Relaxed surfaces of Sm11Rh4Hg9 (Cmmm)

Miller indices refer to the conventional cell with roughly a = 14.6 Å, b = 21.9 Å, c = 3.8 Å. A slab's termination, or an adsorbate's site, needn't be the most stable one. Unless it was free, the lattice is the bulk crystal's, which may come from another functional.

A (110) slab (18 Hg, 8 Rh and 22 Sm atoms), relaxed in r2SCAN:
48
Lattice="3.7009 0 0 0 26.2001 0 0 0 27.5543" pbc="T T F"
Sm 0 25.844 7.872
Hg 1.85 23.586 8.646
Sm 0 8.08 8.707
Sm 0 21.04 8.682
Hg 1.85 10.82 8.859
Hg 1.85 5.658 9.581
Sm 0 3.146 9.713
Hg 1.85 18.687 9.654
Sm 0 16.186 9.763
Hg 1.85 0.413 10.179
Hg 1.85 13.426 10.25
Rh 1.85 8.427 10.689
Rh 1.85 21.503 10.715
Sm 0 23.734 11.421
Sm 0 10.612 11.553
Hg 1.85 3.906 12.179
Sm 0 6.727 12.214
Hg 1.85 16.967 12.214
Sm 0 19.841 12.267
Sm 0 1.056 12.72
Sm 0 14.165 12.746
Rh 1.85 12.096 13.179
Rh 1.85 25.186 13.173
Hg 1.85 9.067 13.777
Hg 1.85 22.167 13.777
Rh 1.85 6.038 14.375
Rh 1.85 19.147 14.381
Sm 0 3.969 14.808
Sm 0 17.078 14.834
Hg 1.85 1.167 15.34
Sm 0 11.407 15.34
Sm 0 24.493 15.287
Hg 1.85 14.227 15.375
Sm 0 7.522 16.002
Sm 0 20.599 16.134
Rh 1.85 22.831 16.839
Rh 1.85 9.707 16.866
Hg 1.85 4.708 17.304
Hg 1.85 17.721 17.375
Sm 0 1.948 17.791
Sm 0 14.988 17.841
Hg 1.85 25.647 17.9
Hg 1.85 12.476 17.973
Hg 1.85 7.314 18.695
Sm 0 10.054 18.848
Hg 1.85 20.748 18.908
Sm 0 23.294 18.872
Sm 0 18.49 19.682

A (110) slab (9 Hg, 4 Rh and 11 Sm atoms), relaxed in r2SCAN with the first 10 atoms held:
24
Lattice="3.7009 0 0 0 13.1 0 0 0 26.738" pbc="T T F"
Sm 0 10.649 11.405
Hg 1.85 3.898 12.184
Sm 0 6.742 12.227
Sm 0 1.055 12.764
Rh 1.85 12.075 13.174
Hg 1.85 9.067 13.777
Rh 1.85 6.059 14.381
Sm 0 3.979 14.79
Sm 0 11.392 15.328
Hg 1.85 1.136 15.37
Sm 0 12.788 7.891
Hg 1.85 10.519 8.626
Sm 0 7.962 8.663
Hg 1.85 5.619 9.642
Sm 0 3.114 9.727
Hg 1.85 0.35 10.244
Rh 1.85 8.416 10.687
Sm 0 7.528 16.016
Rh 1.85 9.723 16.884
Hg 1.85 4.707 17.293
Sm 0 1.926 17.792
Hg 1.85 12.518 17.997
Hg 1.85 7.328 18.702
Sm 0 10.072 18.852

A (010) slab (9 Hg, 4 Rh and 11 Sm atoms), relaxed in r2SCAN:
24
Lattice="3.7009 0 0 0 14.5375 0 0 0 26.8887" pbc="T T F"
Hg 1.85 1.592 8.001
Hg 1.85 12.946 8.001
Sm 0 3.695 9.7
Sm 0 10.842 9.7
Sm 0 0 9.963
Sm 0 7.269 10.837
Rh 1.85 5.086 11.244
Rh 1.85 9.452 11.244
Hg 1.85 2.109 11.803
Hg 1.85 12.428 11.803
Sm 0 0 13.444
Sm 0 4.378 13.444
Hg 1.85 7.269 13.444
Sm 0 10.159 13.444
Hg 1.85 2.109 15.086
Hg 1.85 12.428 15.086
Rh 1.85 5.086 15.645
Rh 1.85 9.452 15.645
Sm 0 7.269 16.052
Sm 0 0 16.925
Sm 0 3.695 17.189
Sm 0 10.842 17.189
Hg 1.85 1.592 18.887
Hg 1.85 12.946 18.887

A (100) slab (18 Hg, 8 Rh and 22 Sm atoms), relaxed in r2SCAN:
48
Lattice="3.7009 0 0 0 21.7969 0 0 0 30.0612" pbc="T T F"
Sm 0 3.636 7.874
Sm 0 18.161 7.874
Sm 0 0 8.836
Rh 1.85 2.189 9.232
Rh 1.85 19.608 9.232
Hg 1.85 9.002 9.485
Hg 1.85 12.795 9.485
Hg 1.85 5.092 9.899
Hg 1.85 16.705 9.899
Sm 0 7.177 11.269
Sm 0 10.898 11.263
Sm 0 14.62 11.269
Hg 1.85 0 11.547
Sm 0 2.757 11.512
Sm 0 19.04 11.512
Hg 1.85 5.167 12.992
Hg 1.85 16.63 12.992
Hg 1.85 9.3 13.317
Hg 1.85 12.497 13.317
Rh 1.85 2.17 13.706
Rh 1.85 19.627 13.706
Sm 0 0 14.359
Sm 0 7.228 14.903
Sm 0 14.569 14.903
Sm 0 3.67 15.159
Sm 0 18.127 15.159
Sm 0 10.898 15.702
Rh 1.85 8.728 16.355
Rh 1.85 13.069 16.355
Hg 1.85 1.598 16.744
Hg 1.85 20.199 16.744
Hg 1.85 5.731 17.069
Hg 1.85 16.065 17.069
Sm 0 8.142 18.549
Hg 1.85 10.898 18.514
Sm 0 13.655 18.549
Sm 0 0 18.798
Sm 0 3.721 18.792
Sm 0 18.076 18.792
Hg 1.85 5.807 20.162
Hg 1.85 15.99 20.162
Hg 1.85 1.896 20.576
Hg 1.85 19.901 20.576
Rh 1.85 8.71 20.83
Rh 1.85 13.087 20.83
Sm 0 10.898 21.225
Sm 0 7.262 22.188
Sm 0 14.534 22.188

A (230) slab (45 Hg, 20 Rh and 55 Sm atoms), relaxed in r2SCAN:
120
Lattice="3.7009 0 0 0 61.6642 0 0 0 26.9235" pbc="T T F"
Sm 0 51.952 8.034
Sm 0 56.029 7.963
Sm 0 0.205 8.093
Sm 0 9.993 8.127
Hg 1.85 43.846 8.068
Rh 1.85 17.971 8.245
Sm 0 30.798 8.212
Sm 0 41.146 8.243
Hg 1.85 59.002 8.238
Hg 1.85 12.989 8.334
Sm 0 35.863 8.332
Hg 1.85 38.526 8.282
Sm 0 46.527 8.271
Hg 1.85 49.148 8.332
Sm 0 25.727 8.411
Rh 1.85 2.156 8.541
Hg 1.85 5.063 8.523
Rh 1.85 8.041 8.493
Hg 1.85 22.928 8.464
Hg 1.85 28.242 8.708
Hg 1.85 33.347 8.678
Rh 1.85 54.013 8.814
Sm 0 16.064 9.081
Sm 0 19.852 9.102
Rh 1.85 30.814 10.25
Sm 0 7.147 10.441
Sm 0 2.94 10.532
Hg 1.85 56.591 10.501
Hg 1.85 51.511 10.645
Hg 1.85 0.206 10.726
Hg 1.85 9.889 10.746
Sm 0 43.777 10.747
Sm 0 12.712 10.824
Hg 1.85 35.613 10.85
Sm 0 59.166 10.781
Rh 1.85 14.825 10.93
Hg 1.85 26.034 10.92
Sm 0 38.558 10.896
Rh 1.85 21.013 11.03
Sm 0 23.108 10.981
Hg 1.85 41.161 11.039
Sm 0 48.936 10.997
Sm 0 54.03 11.017
Hg 1.85 17.932 11.114
Hg 1.85 46.362 11.109
Rh 1.85 5.056 11.453
Sm 0 28.851 11.503
Sm 0 32.8 11.471
Rh 1.85 43.773 12.835
Sm 0 15.859 13.018
Hg 1.85 7.669 13.081
Sm 0 19.947 13.08
Hg 1.85 2.53 13.255
Sm 0 10.213 13.393
Hg 1.85 13.106 13.395
Sm 0 36.015 13.417
Hg 1.85 38.966 13.395
Sm 0 56.589 13.376
Sm 0 0 13.462
Sm 0 5.075 13.547
Hg 1.85 22.698 13.529
Sm 0 25.649 13.506
Rh 1.85 27.783 13.473
Hg 1.85 30.832 13.462
Rh 1.85 33.881 13.45
Hg 1.85 48.558 13.528
Sm 0 51.451 13.531
Hg 1.85 59.134 13.668
Sm 0 41.717 13.843
Hg 1.85 53.995 13.843
Sm 0 45.805 13.905
Rh 1.85 17.891 14.088
Sm 0 32.813 15.421
Sm 0 28.864 15.452
Rh 1.85 56.608 15.47
Hg 1.85 15.302 15.815
Hg 1.85 43.732 15.809
Sm 0 7.634 15.907
Sm 0 12.728 15.927
Hg 1.85 20.504 15.884
Sm 0 38.556 15.943
Rh 1.85 40.651 15.894
Sm 0 23.107 16.027
Hg 1.85 35.63 16.004
Rh 1.85 46.839 15.994
Sm 0 2.498 16.142
Hg 1.85 26.051 16.074
Sm 0 48.952 16.099
Sm 0 17.887 16.176
Hg 1.85 51.775 16.178
Hg 1.85 61.459 16.197
Hg 1.85 10.153 16.279
Hg 1.85 5.073 16.422
Sm 0 58.724 16.391
Sm 0 54.517 16.482
Rh 1.85 30.85 16.673
Sm 0 41.812 17.821
Sm 0 45.601 17.842
Rh 1.85 7.652 18.11
Hg 1.85 28.317 18.246
Hg 1.85 33.422 18.215
Rh 1.85 53.624 18.431
Hg 1.85 56.601 18.401
Rh 1.85 59.508 18.382
Sm 0 35.937 18.512
Hg 1.85 38.736 18.459
Hg 1.85 12.516 18.591
Hg 1.85 23.138 18.642
Sm 0 25.801 18.592
Hg 1.85 48.676 18.589
Hg 1.85 2.662 18.685
Sm 0 15.137 18.652
Sm 0 20.518 18.68
Sm 0 30.866 18.711
Rh 1.85 43.693 18.679
Sm 0 51.671 18.796
Sm 0 61.459 18.83
Sm 0 9.712 18.889
Hg 1.85 17.818 18.856
Sm 0 5.635 18.96
